Relaxed surfaces of Y3Si4 (Cmcm)

Miller indices refer to the conventional cell with roughly a = 4.0 Å, b = 10.5 Å, c = 13.7 Å. A slab's termination, or an adsorbate's site, needn't be the most stable one. Unless it was free, the lattice is the bulk crystal's, which may come from another functional.

A (112) slab (32 Si and 24 Y atoms), relaxed in r2SCAN+rVV10 with the first 21 atoms held:
56
Lattice="5.6171 0 0 -2.7924 15.5524 0 0 0 27.9843" pbc="T T F"
Si 1.685 1.67 11.716
Si 0.328 3.636 12.202
Y -0.224 9.029 12.48
Y 2.499 11.37 12.507
Y 4.429 1.171 12.629
Y -1.087 14.383 12.602
Si 3.877 6.564 12.906
Si 2.519 8.531 13.393
Si 1.74 13.965 13.595
Y 1.087 5.955 13.795
Si 4.205 4.208 14.189
Si 0 11.985 14.189
Y 1.706 2.461 14.583
Si -1.74 10.004 14.783
Si -2.519 15.438 14.985
Si 4.533 1.852 15.472
Y 3.981 7.245 15.749
Y 1.087 9.586 15.776
Y 3.118 12.599 15.871
Y 0.224 14.94 15.898
Si 2.464 4.781 16.176
Si 1.282 7.686 7.895
Si 0.084 0.071 8.054
Y 4.387 6.096 8.115
Si 2.987 3.569 8.398
Si 1.41 13.703 8.496
Si 1.556 5.458 8.911
Y 1.292 10.731 9.115
Y 3.001 0.703 9.251
Y 0.162 2.927 9.251
Y -1.485 13.198 9.281
Si -0.278 8.295 9.67
Si -1.585 10.34 9.995
Si 0.283 0.181 10.425
Y 2.542 7.745 10.59
Si -0.07 6.015 10.966
Si 1.486 13.844 11.007
Y 3.099 4.251 11.3
Si -0.25 11.769 11.462
Si 1.091 6.751 16.665
Si 0.37 12.201 16.827
Y -0.379 4.168 17.071
Si 2.983 2.17 17.377
Si -1.209 10.372 17.584
Y 0.336 0.729 17.876
Si 2.388 8.151 18.102
Si 1.704 13.633 18.329
Si 3.169 0.025 18.779
Y 2.364 5.397 19.032
Y -0.426 7.809 19.058
Y 1.752 10.77 19.132
Y -1.126 13.121 19.129
Si 0.82 3.058 19.74
Si -0.515 4.99 19.947
Si -1.048 10.429 20.031
Y 3.661 2.434 20.169

A (132) slab (40 Si and 30 Y atoms), relaxed in r2SCAN+rVV10:
70
Lattice="7.9552 0 0 -1.9717 14.6305 0 0 0 27.234" pbc="T T F"
Y 0.377 3.042 7.692
Si 2.457 5.047 7.784
Si 3.274 2.867 8.083
Y 5.283 5.14 8.329
Y 5.671 12.348 8.358
Si 0.522 11.993 8.461
Si 0.353 5.779 8.682
Si 7.385 0.576 8.775
Y 2.386 0.21 9.078
Si 3.37 13.996 9.139
Si 4.684 9.783 9.235
Y 2.745 7.512 9.295
Si 5.571 7.605 9.644
Y -0.339 9.554 9.634
Y 5.251 2.128 10.112
Si 7.305 4.135 10.208
Si 0.354 1.93 10.523
Y 2.643 11.453 10.531
Y 2.282 4.166 10.652
Si -0.311 12.389 10.676
Si 5.587 11.151 11.04
Si 4.704 5.834 11.11
Si 2.347 14.238 11.323
Y 5.311 13.99 11.605
Y -0.341 6.629 11.661
Si 1.674 8.856 11.654
Si 2.611 6.646 12.119
Y 4.685 8.716 12.168
Y 2.262 1.122 12.642
Si 4.292 3.244 12.705
Si 5.262 1.04 12.997
Y 7.264 3.223 13.064
Y -0.318 10.541 13.137
Si 2.616 10.301 13.352
Si 1.972 4.479 13.617
Si 4.963 11.794 13.617
Si -0.644 13.287 13.882
Y 2.29 13.048 14.097
Y 4.635 5.735 14.17
Si 6.637 7.917 14.237
Si -0.348 5.713 14.529
Y 1.682 7.835 14.592
Y 7.214 0.242 15.066
Si 1.332 2.312 15.115
Si 2.27 0.102 15.58
Y 4.284 2.329 15.573
Y 4.616 9.598 15.629
Si -0.375 9.35 15.911
Si 7.195 3.123 16.124
Si 4.34 12.437 16.194
Y 1.661 4.792 16.582
Si 2.283 11.199 16.559
Si 3.589 7.027 16.711
Y -0.672 12.135 16.703
Si 4.594 4.823 17.026
Y 6.648 6.829 17.122
Si 6.328 1.353 17.59
Y 2.311 14.035 17.6
Y 1.198 1.446 17.939
Si 5.243 13.806 17.999
Si 6.557 9.593 18.095
Y 1.558 8.748 18.156
Si 4.514 8.382 18.459
Si 3.591 3.179 18.552
Si 1.449 11.596 18.773
Y 6.616 3.818 18.905
Y 4.256 11.24 18.876
Si 0.669 6.091 19.151
Si 1.486 3.911 19.45
Y 3.567 5.916 19.542

A (132) slab (64 Si and 48 Y atoms), relaxed in r2SCAN+rVV10:
112
Lattice="7.9552 0 0 -1.9717 14.6305 0 0 0 34.5961" pbc="T T F"
Y 0.379 2.977 7.661
Si 2.458 4.987 7.751
Si 3.27 2.81 8.053
Y 5.286 5.076 8.307
Y 5.674 12.292 8.289
Si 0.516 11.924 8.358
Si 0.343 5.708 8.64
Si 7.394 0.512 8.743
Y 2.397 0.138 9.047
Si 3.379 13.935 9.126
Y 2.736 7.471 9.232
Si 4.671 9.737 9.173
Si 5.558 7.567 9.577
Y -0.349 9.504 9.558
Y 5.258 2.053 10.065
Si 7.311 4.069 10.19
Si 0.359 1.859 10.492
Y 2.624 11.397 10.468
Y 2.284 4.109 10.626
Si -0.319 12.31 10.572
Si 5.582 11.096 10.98
Si 4.67 5.827 11.054
Si 2.365 14.175 11.312
Y -0.371 6.594 11.591
Si 1.654 8.817 11.602
Y 5.325 13.924 11.591
Si 2.577 6.604 12.06
Y 4.656 8.68 12.112
Y 2.267 1.082 12.616
Si 4.333 3.184 12.612
Si 5.278 0.988 12.988
Y 7.288 3.177 13.047
Y -0.34 10.499 13.098
Si 2.581 10.249 13.31
Si 2.233 3.973 13.677
Si -0.669 13.276 13.826
Si 5.163 11.976 13.935
Y 4.645 5.654 14.101
Y 2.305 13 14.081
Si 6.6 7.891 14.173
Si -0.342 5.706 14.45
Y 1.689 7.783 14.534
Y 7.191 0.26 15.11
Si 1.3 2.245 15.165
Si 2.26 0.064 15.516
Y 4.24 2.27 15.506
Y 4.632 9.6 15.614
Si 6.694 3.92 15.942
Si -0.348 9.302 15.873
Si 4.294 12.412 16.264
Si 2.212 11.102 16.458
Y -0.711 12.095 16.528
Y 1.642 4.756 16.556
Si 3.647 6.958 16.587
Si 4.602 4.743 16.984
Y 6.682 6.787 17.011
Si 6.276 1.379 17.612
Y 2.224 13.965 17.586
Y 1.281 1.365 18.041
Si 5.26 13.794 18.009
Y 1.663 8.657 18.068
Si -1.26 9.65 18.138
Si 4.613 8.341 18.332
Si 4.184 2.201 18.654
Si 1.3 11.45 18.723
Y 4.274 11.152 18.982
Y 6.639 3.851 19.09
Si 0.663 6.058 19.081
Si 1.623 3.877 19.431
Y 3.687 5.862 19.486
Si 3.265 0.416 20.146
Y -0.738 12.969 20.063
Si 2.306 12.862 20.423
Y 6.233 0.468 20.495
Y 6.602 7.752 20.515
Si 3.744 8.776 20.661
Si 1.621 7.477 20.77
Si 0.691 2.149 20.919
Si 6.326 10.503 21.286
Y 3.591 2.944 21.549
Y 1.292 10.253 21.498
Si 5.6 5.134 21.608
Si 6.546 2.938 21.984
Y 0.657 5.039 21.98
Y 4.251 12.072 22.484
Si -1.626 14.148 22.536
Y 3.582 6.828 23.005
Si -0.702 11.935 22.995
Y 1.322 14.158 23.006
Si 6.542 6.577 23.285
Si 6.208 0.295 23.542
Si 3.325 9.656 23.616
Y 0.64 2.012 23.97
Si 1.27 8.442 24.025
Si 2.564 4.263 24.104
Y 6.283 9.355 24.128
Si 3.568 2.053 24.406
Y 5.621 4.068 24.531
Y 1.3 11.248 25.038
Si 3.349 13.186 25.019
Si 4.236 11.015 25.424
Y -1.784 13.281 25.364
Y 0.526 5.984 25.549
Si 5.527 6.817 25.47
Si 3.485 5.61 25.853
Si 2.58 0.414 25.956
Si 0.435 8.828 26.238
Y 5.592 1.045 26.289
Y 3.233 8.46 26.307
Si -0.347 3.311 26.543
Si 0.465 1.135 26.845
Y 2.545 3.145 26.935

A (112) slab (32 Si and 24 Y atoms), relaxed in r2SCAN+rVV10 with the first 20 atoms held:
56
Lattice="5.6171 0 0 -2.7924 15.5524 0 0 0 28.3781" pbc="T T F"
Si 4.533 1.852 12.202
Y 3.981 7.245 12.48
Y 1.087 9.586 12.507
Y 3.118 12.599 12.602
Y 0.224 14.94 12.629
Si 2.464 4.781 12.906
Si 1.107 6.747 13.393
Si 0.328 12.181 13.595
Y -0.326 4.171 13.795
Si 2.792 2.424 14.189
Si -1.412 10.201 14.189
Y 0.293 0.678 14.583
Si 2.464 8.22 14.783
Si 1.685 13.654 14.985
Si 3.12 0.068 15.472
Y 2.568 5.461 15.749
Y -0.326 7.802 15.776
Y 1.706 10.815 15.871
Y -1.188 13.156 15.898
Si 1.052 2.997 16.176
Si -0.157 5.925 7.904
Y 3.027 4.293 8.119
Si 1.66 1.725 8.411
Si -0.335 11.75 8.362
Si 0.234 3.683 8.9
Y -0.224 8.957 9.149
Y 2.474 11.409 9.234
Y 4.448 1.254 9.331
Y -1.054 14.396 9.296
Si 3.891 6.49 9.689
Si 2.571 8.551 10.008
Si 1.773 14.039 10.248
Y 1.098 5.977 10.592
Si -0.181 11.819 10.794
Si 4.157 4.213 10.962
Y 1.697 2.487 11.303
Si -1.752 9.97 11.506
Si -2.525 15.427 11.691
Si -0.294 4.96 16.692
Si -1.121 10.389 16.852
Y 3.837 2.381 17.071
Si 2.737 8.366 17.397
Si 1.171 0.863 17.483
Y 1.709 14.429 17.866
Si 1.091 6.462 17.959
Si 0.223 11.801 18.333
Si -1.092 13.704 18.862
Y 1.094 3.715 19.127
Y 3.948 5.935 19.112
Y 0.063 8.953 19.091
Y 2.964 11.266 19.14
Si 5.17 1.23 19.569
Si 2.774 8.45 19.939
Si 3.838 3.143 19.956
Y 2.341 0.619 20.126
Si 1.268 6.547 20.336

A (011) slab (24 Si and 18 Y atoms), relaxed in r2SCAN+rVV10:
42
Lattice="3.9833 0 0 0 17.2258 0 0 0 28.4242" pbc="T T F"
Si 0 2.597 7.704
Y 1.992 0.547 8.192
Y 1.992 12.403 8.526
Y 1.992 4.148 9.246
Si 0 1.99 9.972
Si 0 10.91 10.024
Si 0 16.753 10.031
Si 1.992 15.075 10.107
Si 0 13.389 10.211
Si 0 6.35 10.361
Y 1.992 8.721 10.645
Si 1.992 5.934 11.73
Y 1.992 0.827 11.876
Y 1.992 12.178 12.005
Y 0 3.817 12.268
Si 0 10.079 12.387
Y 0 15.165 12.54
Y 0 7.396 13.462
Si 1.992 2.806 14.113
Si 1.992 5.266 14.06
Si 0 0.995 14.212
Si 1.992 9.608 14.212
Si 1.992 16.411 14.311
Si 1.992 13.951 14.364
Y 0 11.821 14.962
Y 0 4.052 15.884
Si 0 9.138 16.037
Y 0 15.4 16.156
Y 1.992 7.039 16.419
Y 1.992 1.164 16.548
Si 1.992 13.283 16.695
Y 1.992 10.496 17.779
Si 0 12.867 18.064
Si 0 5.828 18.213
Si 1.992 4.142 18.317
Si 0 2.464 18.393
Si 0 8.307 18.4
Si 0 0.001 18.452
Y 1.992 15.068 19.178
Y 1.992 6.813 19.898
Y 1.992 1.444 20.232
Si 0 16.62 20.721

A (001) slab (32 Si and 24 Y atoms), relaxed in r2SCAN+rVV10:
56
Lattice="5.6171 0 0 2.7924 7.449 0 0 0 42.6048" pbc="T T F"
Si 0.279 0.091 7.932
Y 3.172 1.075 8.66
Si 6.069 2.305 8.801
Y 7.317 4.999 8.807
Si 4.584 5.969 8.837
Si 1.783 2.753 10.778
Y 4.523 3.825 10.818
Si 5.897 6.536 10.833
Y 0.277 0.125 10.895
Si 5.96 2.313 12.798
Si 4.585 5.948 12.812
Y 3.138 1.175 12.98
Y 7.365 4.919 12.951
Si 0.26 0.104 13.927
Si 3.804 3.562 14.695
Y 6.52 2.483 15.65
Y 5.09 6.182 15.683
Si 3.696 1.364 15.847
Si 2.247 5.135 15.839
Si 2.288 0.908 17.804
Y 3.779 3.556 17.781
Si 6.536 4.568 17.799
Y 7.973 7.281 17.775
Si 3.716 1.364 19.732
Si 2.258 5.149 19.742
Y 5.109 6.19 19.943
Y 6.536 2.489 19.972
Si 3.796 3.56 20.823
Si 0.409 0.165 21.782
Y 3.286 1.236 22.632
Y 1.888 4.984 22.662
Si 6.106 2.361 22.873
Si 4.74 6.025 22.862
Y 0.425 0.168 24.823
Si 1.917 2.817 24.801
Y 4.641 3.893 24.83
Si 6.079 6.605 24.805
Si 6.126 2.36 26.758
Si 4.75 6.038 26.765
Y 1.908 4.992 26.922
Y 3.302 1.242 26.955
Si 0.401 0.163 27.91
Si 3.945 3.621 28.678
Y 1.067 2.549 29.624
Y 5.249 6.254 29.654
Si 3.862 1.412 29.807
Si 2.412 5.226 29.793
Y 3.928 3.599 31.709
Si 2.421 0.972 31.827
Si 6.717 4.637 31.772
Y 8.092 7.348 31.786
Si 3.753 1.42 33.804
Si 2.414 5.205 33.768
Y 5.298 6.174 33.798
Y 1.033 2.65 33.944
Si 3.926 3.633 34.672

A (113) slab (64 Si and 48 Y atoms), relaxed in r2SCAN+rVV10:
112
Lattice="5.6171 0 0 -2.7601 35.2838 0 0 0 26.8291" pbc="T T F"
Si 2.323 15.539 7.795
Si 0.919 10.286 8.104
Si 1.601 33.288 8.129
Si -2.503 35.208 8.109
Y 2.377 12.732 8.233
Si -0.134 27.95 8.225
Y 1.394 30.393 8.396
Y -0.48 15.061 8.678
Si -0.436 12.07 8.923
Y -1.301 32.644 8.869
Y 3.722 9.454 8.96
Si 1.936 20.805 9.047
Y 2.628 27.108 9.033
Si -1.468 29.717 9.044
Si 3.273 3.143 9.071
Si 0.829 8.138 9.096
Si -0.297 25.766 9.18
Y 4.777 5.701 9.337
Y 1.879 17.891 9.343
Y 3.465 23.41 9.325
Y 3.194 0.294 9.424
Y 0.422 2.462 9.761
Si 1.967 4.937 9.813
Y -0.895 20.236 9.783
Si 0.661 22.639 9.831
Si 2.4 15.061 10.17
Si -0.906 17.407 10.249
Si -2.313 34.863 10.473
Si 1.601 32.904 10.642
Si 0.859 13.229 10.697
Si -0.095 30.896 10.818
Si -0.517 7.916 11.107
Y 1.004 10.417 11.105
Si -1.698 25.535 11.194
Y -0.13 28.047 11.218
Y 3.72 12.678 11.546
Y 2.708 30.271 11.672
Si 0.463 4.759 11.755
Y 2.329 7.101 11.77
Si -0.882 22.49 11.778
Y 1.101 24.746 11.839
Si 3.757 9.747 11.873
Si 0.438 18.5 11.9
Si 1.849 0.834 11.988
Si 2.591 27.37 11.964
Y 3.304 3.487 12.073
Y 1.939 21.16 12.066
Y 0.295 15.584 12.283
Y -0.921 33.199 12.416
Y 3.155 17.799 12.686
Y 4.582 0.147 12.835
Si 0.462 2.598 12.812
Si -0.921 20.267 12.763
Si 3.124 14.98 13.204
Si 1.932 32.563 13.277
Si 1.258 12.924 13.372
Si 0.186 30.566 13.457
Si -0.487 10.927 13.552
Si -1.679 28.51 13.625
Si 3.743 5.608 14.017
Y -0.377 8.06 13.994
Si 2.366 23.223 14.066
Y -1.71 25.691 14.143
Y 2.366 10.291 14.413
Y 1.15 27.906 14.546
Y 0.901 4.72 14.756
Si 2.356 7.372 14.841
Y -0.495 22.33 14.763
Si -1.147 16.12 14.865
Si 1.007 24.99 14.929
Y 0.344 18.744 14.99
Si -2.313 33.743 14.957
Y 1.876 1.105 15.059
Si 3.741 3.447 15.074
Si 2.327 21 15.051
Y 4.354 13.219 15.158
Y -2.276 30.812 15.283
Y 1.574 15.443 15.611
Si 3.142 17.955 15.635
Si 4.722 0.29 15.722
Y 0.44 33.073 15.724
Si 1.54 12.594 16.011
Si 0.586 30.261 16.132
Si -0.157 10.586 16.188
Si 3.758 8.627 16.356
Si 2.35 26.082 16.58
Si -0.955 28.428 16.659
Si 2.237 3.269 17.016
Si 0.783 20.851 16.998
Y 2.34 23.254 17.047
Y 3.783 5.744 17.068
Y 1.01 7.912 17.405
Y 5.045 2.505 17.492
Y 3.597 20.08 17.504
Y -0.434 25.599 17.486
Si 1.742 17.724 17.649
Si 3.376 0.068 17.733
Si 0.932 5.063 17.758
Si 2.913 13.772 17.785
Y -1.183 16.382 17.796
Si -0.491 22.684 17.782
Si 1.881 31.42 17.906
Y -2.277 34.036 17.869
Y 2.746 10.846 17.96
Y 1.924 28.429 18.151
Y 0.05 13.097 18.433
Si 1.579 15.54 18.604
Y -0.932 30.758 18.597
Si 3.947 8.282 18.72
Si -0.156 10.202 18.7
Si 0.526 33.204 18.725
Si -0.878 27.951 19.034

A (131) slab (32 Si and 24 Y atoms), relaxed in r2SCAN+rVV10 with the first 21 atoms held:
56
Lattice="7.9552 0 0 2.9918 13.9034 0 0 0 25.2894" pbc="T T F"
Si 7.701 10.892 10.633
Si 1.206 3.874 10.974
Y 7.093 1.825 11.255
Y 4.173 3.914 11.347
Si 2.164 1.745 11.674
Si 6.935 5.211 11.724
Si 3.751 8.677 11.775
Y 1.742 6.508 12.101
Y 6.777 8.596 12.193
Si 4.709 6.547 12.475
Si 9.161 13.433 12.815
Y 9.697 10.569 12.884
Si 6.935 11.914 13.015
Y 4.173 13.258 13.147
Si 4.709 10.394 13.216
Si 6.169 3.377 13.556
Y 4.102 1.328 13.838
Y 1.182 3.416 13.929
Si 7.128 1.247 14.256
Si 3.943 4.713 14.306
Si 8.714 8.179 14.357
Si 4.376 0.514 7.661
Y 7.652 11.569 7.82
Y 7.242 0.187 8.062
Si 2.515 11.25 8.103
Si 5.255 13.367 8.126
Si 4.346 4.414 8.414
Y 2.23 2.369 8.598
Y 7.2 4.463 8.868
Si 5.22 2.256 9.049
Si 2.215 5.321 9.191
Si 6.756 9.176 9.181
Y 4.748 7.016 9.599
Y 9.661 8.983 9.594
Si 7.6 7.04 9.927
Y 4.682 11.062 10.147
Si 9.737 12.162 10.234
Si 1.241 0.054 10.264
Y 7.19 13.781 10.576
Y 6.693 6.009 14.652
Y 3.768 8.121 14.852
Si 1.714 6.062 15.033
Si 3.714 11.159 15.365
Si 6.244 12.917 15.388
Y 6.64 10.047 15.473
Y 9.115 12.766 15.655
Si 9.579 9.872 15.847
Si 3.25 2.806 16.144
Y 1.245 0.764 16.373
Y 6.131 2.902 16.465
Si 4.169 0.711 16.792
Si 8.643 4.663 16.802
Si 5.735 7.679 16.98
Y 3.706 5.437 17.109
Y 8.648 7.563 17.34
Si 6.547 5.557 17.586

A (113) slab (32 Si and 24 Y atoms), relaxed in r2SCAN+rVV10 with the first 23 atoms held:
56
Lattice="5.6171 0 0 -1.38 17.6419 0 0 0 26.6123" pbc="T T F"
Si -0.328 7.836 11.15
Y 1.188 10.337 11.187
Y 3.911 12.632 11.648
Y 2.499 7.072 11.91
Si 1.685 0.887 11.955
Y 3.118 3.493 12.037
Si 0 5.283 11.973
Si 3.932 9.678 11.992
Y 0.326 15.575 12.299
Y 4.429 0.228 12.76
Si 0.328 2.73 12.797
Si 3.153 14.98 13.198
Si 1.412 12.924 13.415
Si -0.328 10.868 13.631
Si 3.877 5.477 14.032
Y -0.224 7.978 14.069
Y 2.499 10.273 14.53
Y 1.087 4.713 14.792
Si -1.107 16.17 14.837
Y 1.706 1.134 14.919
Si 4.205 2.924 14.856
Si 2.519 7.319 14.874
Y 4.53 13.216 15.181
Si 2.832 15.672 8.109
Si -1.282 17.61 8.058
Si 1.161 10.255 8.222
Y 2.651 12.727 8.362
Y -0.073 15.008 8.835
Y 3.946 9.427 9.032
Si -0.203 12.049 9.015
Si 3.075 3.241 9.078
Si 1.075 8.013 9.139
Y 4.583 5.771 9.28
Y 3.03 0.344 9.375
Y 0.235 2.537 9.756
Si 1.732 5.032 9.831
Si -1.086 17.278 10.416
Si 2.878 15.299 10.611
Si 1.13 13.22 10.768
Si 4.537 0.373 15.637
Y 1.646 15.479 15.621
Si 1.783 12.643 16.034
Si 3.826 8.458 16.534
Si 0.215 10.728 16.475
Si 2.365 3.185 17.033
Y 3.879 5.595 16.974
Y 1.025 7.943 17.426
Y 5.167 2.446 17.546
Si 3.166 0.171 17.638
Si 1.039 5.022 17.765
Si 3.09 13.812 17.8
Y -1.072 16.43 17.751
Y 3.17 10.833 18.054
Y 0.283 13.147 18.475
Si 1.736 15.616 18.595
Si 0.377 10.325 18.88
